Relaxed structures from a DFT study of In on Si's site at the 90° Shockley partial in Si (Fd-3m)

They can include metastable forms and reference structures, such as a clean host or a free molecule. Learned potentials proposed many of the starting structures, and made any amorphous part.

The defect in the dipole's cell (InSi575, charge -1), relaxed in r2SCAN:
576
Lattice="18.8602 -18.9094 0.0129 21.0645 18.9094 -0.0214 0 0 15.3992" pbc="T T T"
Si 19.647 -16.149 0.017
Si 21.833 -15.348 0.019
Si 15.068 -12.999 0.018
Si 21.739 -12.991 0.014
Si 17.289 -12.203 0.016
Si 23.923 -12.161 0.012
Si 17.263 -9.836 0.013
Si 23.899 -9.819 0.009
Si 19.488 -9.052 0.01
Si 19.518 -6.691 0.011
Si 26.128 -6.699 0.001
Si 8.258 -5.879 0.009
Si 15.07 -5.892 0.005
Si 21.745 -5.903 0.008
Si 28.34 -5.93 0.024
Si 28.387 -3.585 0.034
Si 15.167 -3.527 0.003
Si 21.848 -3.544 0.008
Si 3.681 -2.757 0.019
Si 17.441 -2.754 0.005
Si 24.081 -2.756 0
Si 17.737 -0.405 0.013
Si 1.084 0.396 0.028
Si 19.974 0.398 -0.005
Si 20.255 2.747 0.006
Si 7.343 2.792 0.001
Si 13.744 2.896 0.017
Si 29.285 3.42 0.039
Si 22.504 3.541 0.006
Si 15.953 3.606 0.008
Si 29.367 5.825 0.025
Si 16.016 5.941 0.01
Si 22.617 5.9 0.004
Si 18.227 6.71 0.004
Si 24.862 6.675 0.007
Si 31.605 6.689 -0.008
Si 24.894 9.043 0.003
Si 11.644 9.064 -0.008
Si 18.249 9.056 0.006
Si 13.85 9.827 0.027
Si 20.458 9.846 -0.002
Si 27.13 9.827 0.014
Si 20.424 12.2 -0.005
Si 27.103 12.204 0
Si 16.021 12.944 -0.009
Si 22.632 12.993 -0.005
Si 22.538 15.352 -0.008
Si 18.114 16.117 -0.014
Si 3.349 -0.398 0.079
Si 7.631 0.43 0.071
Si 13.827 12.16 0.06
Si 30.601 -2.844 0.162
Si 13.348 0.614 0.263
Si 31.141 -0.598 0.677
Si 11.135 0.618 1.254
Si 33.361 -0.578 1.661
Si 11.719 -3.423 1.806
Si 10.58 2.869 1.76
Si 16.323 -16.151 1.939
Si 18.523 -15.351 1.943
Si 18.42 -12.993 1.938
Si 25.026 -12.958 1.923
Si 13.898 -12.217 1.937
Si 20.627 -12.201 1.936
Si 13.912 -9.839 1.929
Si 20.595 -9.845 1.933
Si 27.188 -9.818 1.907
Si 29.406 -9.093 1.927
Si 9.431 -9.036 1.943
Si 16.143 -9.042 1.939
Si 22.802 -9.047 1.934
Si 29.403 -6.773 1.934
Si 16.174 -6.672 1.941
Si 22.828 -6.699 1.932
Si 9.433 -6.633 1.93
Si 18.419 -5.898 1.937
Si 25.041 -5.921 1.926
Si 11.686 -5.822 1.869
Si 25.123 -3.574 1.928
Si 4.834 -3.535 1.948
Si 18.52 -3.537 1.941
Si 33.751 -2.877 1.93
Si 14.056 -2.699 1.908
Si 20.77 -2.749 1.931
Si 27.567 -0.466 1.884
Si 21.044 -0.398 1.914
Si 23.314 0.389 1.865
Si 37.707 0.395 1.911
Si 23.615 2.739 1.919
Si 4.081 2.762 1.933
Si 16.965 2.756 1.937
In 32.689 3.349 1.918
Si 19.19 3.546 1.934
Si 25.907 3.486 1.917
Si 6.23 3.609 1.905
Si 12.713 3.732 1.922
Si 19.297 5.901 1.93
Si 25.989 5.864 1.922
Si 32.714 5.936 1.917
Si 12.736 6.039 1.931
Si 14.951 6.74 1.935
Si 21.522 6.695 1.929
Si 8.343 6.77 1.862
Si 28.268 9.028 1.938
Si 14.955 9.067 1.947
Si 21.557 9.055 1.927
Si 17.154 9.848 1.93
Si 23.782 9.843 1.926
Si 17.118 12.19 1.928
Si 23.756 12.209 1.923
Si 19.313 12.981 1.923
Si 25.98 13.008 1.926
Si 19.217 15.329 1.915
Si 21.399 16.142 1.915
Si 21.081 18.501 1.924
Si 31.595 -6.005 2.023
Si 27.333 -2.811 1.957
Si 7.056 -2.703 1.956
Si 14.529 -0.372 2.009
Si 4.48 0.414 2
Si 16.746 0.402 1.961
Si 30.215 2.58 2.036
Si 28.251 6.627 1.96
Si 31.58 -3.68 2.092
Si 6.792 -0.337 2.106
Si 29.739 0.296 2.314
Si 11.234 -0.34 3.462
Si 34.289 0.323 3.702
Si 9.47 3.686 3.694
Si 26.089 -9.071 3.84
Si 12.775 -9.026 3.846
Si 12.792 -6.628 3.826
Si 10.658 -2.647 3.753
Si 24.284 -0.408 3.829
Si 36.582 -0.435 3.791
Si 1.104 0.403 3.845
Si 26.498 0.365 3.782
Si 13.685 2.784 3.827
Si 22.518 3.538 3.846
Si 22.628 5.902 3.848
Si 9.452 6.01 3.764
Si 24.876 6.68 3.844
Si 24.912 9.057 3.846
Si 20.415 12.19 3.849
Si 27.146 12.252 3.847
Si 22.622 12.983 3.846
Si 22.52 15.34 3.84
Si 18.118 16.133 3.841
Si 19.653 -16.146 3.868
Si 21.837 -15.343 3.869
Si 15.061 -13.014 3.852
Si 21.735 -12.992 3.862
Si 17.284 -12.215 3.86
Si 23.926 -12.194 3.857
Si 23.89 -9.852 3.856
Si 10.535 -9.845 3.883
Si 17.263 -9.848 3.858
Si 19.487 -9.061 3.858
Si 19.52 -6.701 3.857
Si 26.091 -6.744 3.851
Si 28.306 -6.043 3.856
Si 15.054 -5.866 3.864
Si 21.743 -5.906 3.857
Si 8.321 -5.799 3.864
Si 28.326 -3.737 3.865
Si 21.844 -3.551 3.854
Si 34.819 -3.608 3.879
Si 15.127 -3.49 3.87
Si 8.309 -3.385 3.854
Si 3.655 -2.767 3.864
Si 24.069 -2.763 3.85
Si 17.42 -2.741 3.867
Si 3.336 -0.406 3.869
Si 17.721 -0.392 3.922
Si 13.43 0.427 3.901
Si 19.992 0.396 3.873
Si 20.268 2.748 3.856
Si 26.948 2.7 3.9
Si 34.075 2.66 3.94
Si 7.299 2.895 3.856
Si 36.246 3.525 3.862
Si 15.901 3.555 3.857
Si 29.36 5.817 3.911
Si 15.993 5.907 3.86
Si 18.209 6.688 3.853
Si 31.605 6.676 3.858
Si 11.643 6.776 3.852
Si 18.238 9.038 3.851
Si 11.639 9.095 3.859
Si 13.857 9.818 3.878
Si 20.447 9.835 3.852
Si 27.152 9.859 3.855
Si 13.842 12.14 3.91
Si 16.02 12.959 3.862
Si 30.462 -2.875 4.028
Si 29.268 3.411 3.99
Si 7.705 0.604 4.122
Si 29.895 -0.628 4.529
Si 9.908 0.61 5.123
Si 27.686 -0.62 5.525
Si 10.448 2.853 5.626
Si 11.709 -3.432 5.739
Si 33.416 -0.447 5.713
Si 37.708 0.397 5.705
Si 8.358 6.749 5.714
Si 21.109 18.508 5.745
Si 16.341 -16.148 5.796
Si 18.538 -15.355 5.805
Si 18.417 -12.997 5.788
Si 25.025 -12.943 5.795
Si 13.941 -12.21 5.78
Si 20.624 -12.206 5.788
Si 20.589 -9.851 5.786
Si 13.913 -9.833 5.768
Si 27.195 -9.828 5.76
Si 22.796 -9.06 5.78
Si 29.4 -9.066 5.795
Si 9.422 -9.024 5.8
Si 16.149 -9.049 5.78
Si 16.179 -6.682 5.778
Si 22.816 -6.714 5.782
Si 29.396 -6.745 5.803
Si 9.428 -6.631 5.793
Si 31.601 -6.005 5.845
Si 18.423 -5.906 5.781
Si 25.026 -5.945 5.777
Si 11.68 -5.828 5.764
Si 4.819 -3.552 5.78
Si 25.086 -3.611 5.779
Si 18.529 -3.548 5.78
Si 27.295 -2.902 5.771
Si 20.778 -2.753 5.781
Si 33.702 -2.804 5.789
Si 7.027 -2.706 5.771
Si 14.017 -2.693 5.819
Si 21.057 -0.403 5.793
Si 4.32 0.409 5.821
Si 16.587 0.408 5.846
Si 23.293 0.4 5.776
Si 16.952 2.75 5.785
Si 4.085 2.773 5.782
Si 23.579 2.751 5.791
Si 19.186 3.539 5.778
Si 25.843 3.525 5.795
Si 32.88 3.494 5.809
Si 6.24 3.631 5.799
Si 12.659 3.586 5.753
Si 12.704 5.931 5.762
Si 19.295 5.897 5.777
Si 25.971 5.892 5.782
Si 32.785 5.874 5.764
Si 14.916 6.697 5.785
Si 21.523 6.686 5.774
Si 28.231 6.66 5.805
Si 14.937 9.037 5.8
Si 21.557 9.046 5.774
Si 28.258 9.049 5.788
Si 17.145 9.817 5.776
Si 23.782 9.832 5.772
Si 17.121 12.158 5.772
Si 23.751 12.197 5.768
Si 19.308 12.983 5.773
Si 25.972 12.993 5.77
Si 19.22 15.338 5.769
Si 21.406 16.145 5.767
Si 31.577 -3.685 5.899
Si 6.528 -0.371 5.883
Si 14.264 -0.333 5.947
Si 30.64 2.678 5.875
Si 31.23 0.368 6.164
Si 9.815 -0.371 7.308
Si 26.773 0.33 7.541
Si 10.407 -2.678 7.596
Si 24.45 -0.411 7.641
Si 34.515 0.372 7.597
Si 9.469 3.679 7.586
Si 9.444 6.001 7.641
Si 19.664 -16.148 7.725
Si 21.846 -15.345 7.723
Si 15.072 -13 7.711
Si 21.743 -12.989 7.713
Si 17.294 -12.205 7.715
Si 23.926 -12.159 7.712
Si 10.547 -9.865 7.714
Si 17.262 -9.838 7.711
Si 23.901 -9.818 7.708
Si 12.784 -9.054 7.696
Si 19.487 -9.053 7.711
Si 26.108 -9.037 7.686
Si 12.812 -6.668 7.674
Si 19.518 -6.692 7.711
Si 26.128 -6.698 7.701
Si 8.256 -5.873 7.714
Si 15.068 -5.897 7.705
Si 21.746 -5.902 7.709
Si 28.341 -5.931 7.724
Si 28.385 -3.586 7.732
Si 34.809 -3.639 7.687
Si 8.183 -3.503 7.7
Si 15.166 -3.531 7.704
Si 21.851 -3.543 7.709
Si 3.681 -2.757 7.72
Si 17.439 -2.757 7.705
Si 24.086 -2.754 7.702
Si 17.734 -0.407 7.714
Si 36.727 -0.409 7.66
Si 1.09 0.396 7.73
Si 19.971 0.397 7.697
Si 20.249 2.747 7.71
Si 27.023 2.692 7.665
Si 34.012 2.708 7.731
Si 7.347 2.794 7.699
Si 13.742 2.896 7.716
Si 29.338 3.425 7.739
Si 22.496 3.542 7.713
Si 36.23 3.544 7.701
Si 15.95 3.606 7.706
Si 29.365 5.825 7.718
Si 16.015 5.941 7.709
Si 22.616 5.9 7.706
Si 31.614 6.64 7.691
Si 11.648 6.742 7.683
Si 18.226 6.71 7.703
Si 24.862 6.677 7.708
Si 24.892 9.044 7.705
Si 11.645 9.064 7.691
Si 18.249 9.056 7.704
Si 13.85 9.826 7.726
Si 20.457 9.847 7.699
Si 27.128 9.827 7.714
Si 20.423 12.201 7.697
Si 27.103 12.204 7.701
Si 16.023 12.938 7.69
Si 22.632 12.994 7.695
Si 22.538 15.353 7.693
Si 18.104 16.134 7.687
Si 3.353 -0.398 7.781
Si 7.632 0.431 7.769
Si 13.828 12.158 7.76
Si 30.599 -2.854 7.858
Si 13.348 0.614 7.962
Si 31.138 -0.608 8.356
Si 11.135 0.619 8.954
Si 33.344 -0.607 9.358
Si 11.718 -3.424 9.505
Si 10.58 2.87 9.459
Si 16.331 -16.144 9.639
Si 18.534 -15.346 9.643
Si 18.426 -12.989 9.637
Si 25.029 -12.956 9.622
Si 13.898 -12.259 9.637
Si 20.633 -12.197 9.636
Si 13.891 -9.865 9.629
Si 20.599 -9.841 9.633
Si 27.189 -9.817 9.607
Si 16.131 -9.065 9.639
Si 29.407 -9.093 9.627
Si 9.432 -9.042 9.642
Si 22.806 -9.041 9.634
Si 29.402 -6.774 9.634
Si 16.165 -6.688 9.641
Si 22.835 -6.691 9.632
Si 9.433 -6.635 9.63
Si 18.412 -5.908 9.637
Si 25.05 -5.908 9.626
Si 11.686 -5.823 9.568
Si 25.141 -3.557 9.628
Si 4.835 -3.534 9.648
Si 18.516 -3.544 9.64
Si 33.749 -2.897 9.628
Si 20.767 -2.753 9.631
Si 14.055 -2.701 9.608
Si 21.043 -0.401 9.614
Si 27.614 -0.427 9.586
Si 23.315 0.388 9.564
Si 37.711 0.403 9.612
Si 23.618 2.738 9.619
Si 4.095 2.764 9.633
Si 16.959 2.756 9.637
Si 32.737 3.384 9.629
Si 19.182 3.547 9.634
Si 25.915 3.486 9.616
Si 6.241 3.612 9.604
Si 12.713 3.732 9.621
Si 32.719 5.8 9.619
Si 19.295 5.902 9.629
Si 25.99 5.864 9.621
Si 12.736 6.039 9.631
Si 14.95 6.74 9.635
Si 21.52 6.696 9.628
Si 8.346 6.771 9.562
Si 28.268 9.026 9.637
Si 14.955 9.067 9.647
Si 21.555 9.055 9.627
Si 17.155 9.845 9.629
Si 23.78 9.845 9.626
Si 17.12 12.186 9.627
Si 23.755 12.21 9.623
Si 19.311 12.988 9.622
Si 25.979 13.009 9.626
Si 19.211 15.339 9.614
Si 21.397 16.143 9.615
Si 21.084 18.503 9.624
Si 31.594 -6.009 9.722
Si 27.358 -2.785 9.659
Si 7.055 -2.698 9.655
Si 14.526 -0.373 9.709
Si 4.486 0.416 9.699
Si 16.743 0.401 9.661
Si 30.384 2.647 9.732
Si 28.254 6.624 9.659
Si 31.574 -3.684 9.793
Si 6.796 -0.334 9.806
Si 29.813 0.338 10.024
Si 11.233 -0.339 11.162
Si 34.249 0.336 11.375
Si 9.473 3.686 11.396
Si 26.091 -9.067 11.539
Si 12.775 -9.033 11.546
Si 12.79 -6.632 11.524
Si 24.075 -2.759 11.549
Si 10.657 -2.645 11.452
Si 24.294 -0.405 11.524
Si 36.567 -0.415 11.484
Si 1.112 0.404 11.542
Si 26.512 0.369 11.477
Si 33.984 2.706 11.509
Si 13.683 2.784 11.528
Si 22.511 3.539 11.539
Si 36.216 3.527 11.535
Si 22.628 5.902 11.546
Si 9.452 6.01 11.464
Si 24.876 6.681 11.542
Si 24.91 9.058 11.544
Si 20.415 12.191 11.546
Si 27.146 12.252 11.545
Si 22.621 12.984 11.545
Si 22.52 15.34 11.539
Si 18.108 16.145 11.538
Si 19.67 -16.145 11.559
Si 21.85 -15.339 11.564
Si 15.065 -13.015 11.558
Si 21.739 -12.989 11.561
Si 17.289 -12.216 11.56
Si 23.93 -12.191 11.557
Si 10.545 -9.87 11.563
Si 17.262 -9.85 11.559
Si 23.893 -9.849 11.555
Si 19.487 -9.061 11.557
Si 19.52 -6.701 11.556
Si 26.095 -6.74 11.55
Si 28.309 -6.038 11.555
Si 15.052 -5.871 11.563
Si 21.745 -5.905 11.556
Si 8.319 -5.793 11.558
Si 28.332 -3.731 11.565
Si 21.848 -3.55 11.552
Si 34.818 -3.617 11.576
Si 15.125 -3.493 11.569
Si 8.308 -3.381 11.55
Si 3.656 -2.767 11.563
Si 17.418 -2.743 11.566
Si 3.341 -0.406 11.567
Si 17.719 -0.394 11.621
Si 13.429 0.427 11.601
Si 19.989 0.395 11.571
Si 20.263 2.747 11.551
Si 26.985 2.698 11.579
Si 7.302 2.896 11.558
Si 15.898 3.555 11.558
Si 29.359 5.818 11.618
Si 15.992 5.907 11.56
Si 31.613 6.631 11.56
Si 18.207 6.688 11.554
Si 11.644 6.775 11.552
Si 18.238 9.038 11.552
Si 11.64 9.094 11.559
Si 13.857 9.818 11.579
Si 20.447 9.835 11.551
Si 27.15 9.858 11.553
Si 13.842 12.14 11.611
Si 16.022 12.952 11.56
Si 30.465 -2.867 11.73
Si 29.33 3.417 11.688
Si 7.706 0.605 11.823
Si 29.911 -0.614 12.239
Si 9.909 0.61 12.824
Si 27.691 -0.615 13.225
Si 10.448 2.853 13.329
Si 11.709 -3.431 13.437
Si 33.413 -0.455 13.402
Si 37.709 0.395 13.4
Si 8.358 6.749 13.414
Si 21.11 18.508 13.437
Si 16.342 -16.149 13.473
Si 18.539 -15.354 13.477
Si 18.417 -12.996 13.489
Si 25.025 -12.943 13.496
Si 13.942 -12.208 13.484
Si 20.624 -12.206 13.487
Si 20.59 -9.85 13.485
Si 13.914 -9.832 13.471
Si 27.195 -9.828 13.46
Si 22.797 -9.059 13.479
Si 29.399 -9.065 13.495
Si 9.422 -9.023 13.477
Si 16.149 -9.049 13.481
Si 16.179 -6.681 13.477
Si 22.817 -6.713 13.481
Si 29.396 -6.744 13.503
Si 9.428 -6.63 13.477
Si 31.6 -6.004 13.545
Si 18.423 -5.906 13.48
Si 25.028 -5.943 13.476
Si 11.68 -5.827 13.461
Si 4.819 -3.552 13.479
Si 25.089 -3.608 13.478
Si 18.529 -3.547 13.478
Si 27.299 -2.897 13.471
Si 20.778 -2.752 13.478
Si 33.701 -2.809 13.478
Si 7.027 -2.706 13.469
Si 14.016 -2.693 13.517
Si 21.058 -0.403 13.488
Si 4.32 0.409 13.52
Si 16.586 0.408 13.545
Si 23.294 0.4 13.469
Si 16.952 2.75 13.484
Si 4.085 2.774 13.482
Si 23.581 2.751 13.472
Si 19.186 3.539 13.476
Si 25.847 3.525 13.468
Si 32.885 3.497 13.46
Si 6.24 3.632 13.5
Si 12.659 3.586 13.455
Si 12.704 5.931 13.463
Si 19.295 5.897 13.477
Si 25.971 5.891 13.478
Si 32.786 5.877 13.482
Si 14.916 6.697 13.485
Si 21.523 6.686 13.473
Si 28.231 6.66 13.513
Si 14.937 9.037 13.501
Si 21.557 9.046 13.473
Si 28.258 9.049 13.485
Si 17.145 9.817 13.478
Si 23.782 9.832 13.472
Si 17.121 12.158 13.474
Si 23.752 12.197 13.467
Si 19.308 12.982 13.468
Si 25.973 12.993 13.469
Si 19.22 15.336 13.46
Si 21.406 16.144 13.464
Si 31.574 -3.683 13.602
Si 6.528 -0.371 13.582
Si 14.264 -0.333 13.646
Si 30.646 2.682 13.603
Si 31.237 0.371 13.886
Si 9.814 -0.371 15.009
Si 26.76 0.328 15.237
Si 10.408 -2.679 15.296
Si 24.443 -0.413 15.337
Si 34.548 0.338 15.263
Si 26.991 2.695 15.346
Si 34.107 2.656 15.301
Si 9.467 3.678 15.287
Si 9.443 6 15.341
Si 10.536 -9.836 15.394
Si 12.784 -9.047 15.396
Si 26.106 -9.038 15.385
Si 12.814 -6.663 15.372
Si 34.808 -3.631 15.387
Si 8.184 -3.507 15.397
Si 36.745 -0.435 15.352
Si 36.263 3.542 15.372
Si 11.647 6.742 15.383
